Relaxed point defects in Ti5Si3O (P63/mcm)

Each is one defect in a periodic cell, named by the atoms that it adds and removes. Nearby atoms may have rearranged, and its site needn't be the most stable one. Unless it was free, the lattice is the bulk crystal's, which may come from another functional.

One interstitial He atom (HeO2Si6Ti10), relaxed in r2SCAN with the lattice free:
19
Lattice="0.0503 -0.0855 5.2417 3.5626 6.4769 -0.0723 -7.3908 0.1527 -0.0699" pbc="T T T"
Ti -3.81 2.236 -0.025
Ti -0.138 4.358 -0.026
Ti -5.73 0.159 1.202
Ti -1.023 1.651 1.237
Ti 2.62 4.982 1.197
Si 0.449 6.517 1.214
Si 1.417 2.655 1.282
Si -2.331 3.915 1.396
O -0.232 0.285 2.369
Ti -3.796 2.158 2.603
Ti -0.075 4.303 2.603
He -3.274 5.522 2.949
Ti 1.799 6.436 3.823
Ti 0.811 1.444 3.894
Si -1.529 2.528 3.902
Si 2.112 3.735 3.943
Si -0.836 6.454 3.867
Ti -2.765 4.671 4.252
O -3.803 6.463 4.968
